Relaxed structures: HgI2 on ZrNCl

In the stack, the two sheets are strained by up to about 3% to share a cell.

The stack (Cl36Hg11I22N36Zr36), relaxed in r2SCAN+rVV10:
141
Lattice="9.6441 0 0 3.9925 21.345 0 0 0 27.3231" pbc="T T F"
Cl 5.509 0.791 7.021
Cl 8.943 1.978 7.021
Cl 2.736 3.163 7.021
Cl 6.174 4.348 7.021
Cl 9.608 5.536 7.021
Cl 3.401 6.72 7.021
Cl 6.84 7.906 7.021
Cl 10.274 9.093 7.021
Cl 4.067 10.277 7.021
Cl 7.505 11.463 7.021
Cl 10.939 12.65 7.021
Cl 4.732 13.835 7.021
Cl 8.17 15.021 7.021
Cl 11.605 16.208 7.021
Cl 5.397 17.392 7.021
Cl 8.836 18.578 7.021
Cl 12.27 19.765 7.021
Cl 6.063 20.95 7.021
Zr 0.001 -0.001 8.815
Zr 3.435 1.185 8.815
Zr 6.874 2.372 8.814
Zr 0.666 3.558 8.815
Zr 4.101 4.743 8.816
Zr 7.539 5.93 8.815
Zr 1.331 7.115 8.815
Zr 4.766 8.3 8.816
Zr 8.204 9.487 8.815
Zr 1.996 10.673 8.815
Zr 5.431 11.858 8.815
Zr 8.87 13.044 8.815
Zr 2.662 14.23 8.815
Zr 6.097 15.415 8.816
Zr 9.536 16.602 8.815
Zr 3.327 17.788 8.815
Zr 6.762 18.972 8.816
Zr 10.201 20.158 8.815
N 7.581 0.396 9.261
N 1.371 1.583 9.261
N 4.809 2.769 9.262
N 8.246 3.955 9.261
N 2.037 5.141 9.262
N 5.474 6.326 9.263
N 8.912 7.511 9.262
N 2.703 8.698 9.262
N 6.14 9.883 9.262
N 9.577 11.069 9.262
N 3.368 12.256 9.262
N 6.805 13.441 9.262
N 10.242 14.627 9.262
N 4.033 15.813 9.262
N 7.471 16.999 9.263
N 10.908 18.184 9.262
N 4.699 19.37 9.262
N 8.136 20.555 9.262
N 3.431 1.184 10.968
N 6.869 2.372 10.968
N 10.305 3.559 10.969
N 4.096 4.744 10.972
N 7.534 5.929 10.972
N 10.97 7.114 10.972
N 4.762 8.299 10.972
N 8.199 9.485 10.971
N 11.635 10.671 10.969
N 5.427 11.857 10.97
N 8.865 13.042 10.97
N 12.301 14.229 10.97
N 6.093 15.416 10.971
N 9.531 16.602 10.972
N 12.966 17.787 10.972
N 6.758 18.972 10.972
N 10.195 20.156 10.971
N 13.632 21.341 10.969
Zr 7.575 0.395 11.415
Zr 1.367 1.58 11.414
Zr 4.805 2.768 11.415
Zr 8.241 3.954 11.417
Zr 2.032 5.138 11.419
Zr 5.469 6.325 11.42
Zr 8.906 7.511 11.42
Zr 2.698 8.696 11.418
Zr 6.135 9.883 11.418
Zr 9.571 11.069 11.418
Zr 3.363 12.253 11.417
Zr 6.8 13.44 11.417
Zr 10.237 14.625 11.418
Zr 4.029 15.81 11.419
Zr 7.466 16.998 11.419
Zr 10.902 18.184 11.421
Zr 4.694 19.368 11.42
Zr 8.131 20.555 11.417
Cl 5.506 0.797 13.191
Cl 8.94 1.973 13.183
Cl 2.729 3.154 13.198
Cl 6.168 4.343 13.216
Cl 9.607 5.532 13.222
Cl 3.4 6.719 13.221
Cl 6.834 7.909 13.218
Cl 10.267 9.097 13.208
Cl 4.057 10.281 13.203
Cl 7.494 11.462 13.209
Cl 10.938 12.647 13.213
Cl 4.738 13.834 13.207
Cl 8.172 15.015 13.204
Cl 11.605 16.199 13.212
Cl 5.395 17.391 13.219
Cl 8.829 18.579 13.223
Cl 12.267 19.765 13.22
Cl 6.063 20.956 13.211
I 5.128 0.163 16.728
I 9.003 2.112 16.736
I 3.232 4.058 16.721
I 7.1 5.991 16.708
I 10.971 7.926 16.712
I 5.2 9.87 16.715
I 9.067 11.812 16.711
I 3.284 13.753 16.712
I 7.152 15.697 16.715
I 11.027 17.638 16.71
I 5.252 19.571 16.711
Hg 0.312 0.167 18.529
Hg 4.18 2.111 18.53
Hg 8.049 4.054 18.529
Hg 2.277 5.992 18.528
Hg 6.148 7.932 18.524
Hg 10.017 9.872 18.525
Hg 4.241 11.813 18.526
Hg 8.113 13.754 18.524
Hg 11.979 15.694 18.523
Hg 6.205 17.631 18.526
Hg 10.076 19.572 18.529
I 2.245 1.14 20.337
I 6.115 3.08 20.337
I 9.985 5.022 20.337
I 4.213 6.962 20.337
I 8.082 8.902 20.336
I 2.307 10.842 20.336
I 6.177 12.783 20.334
I 10.045 14.723 20.336
I 4.269 16.663 20.336
I 8.14 18.603 20.337
I 12.012 20.544 20.337
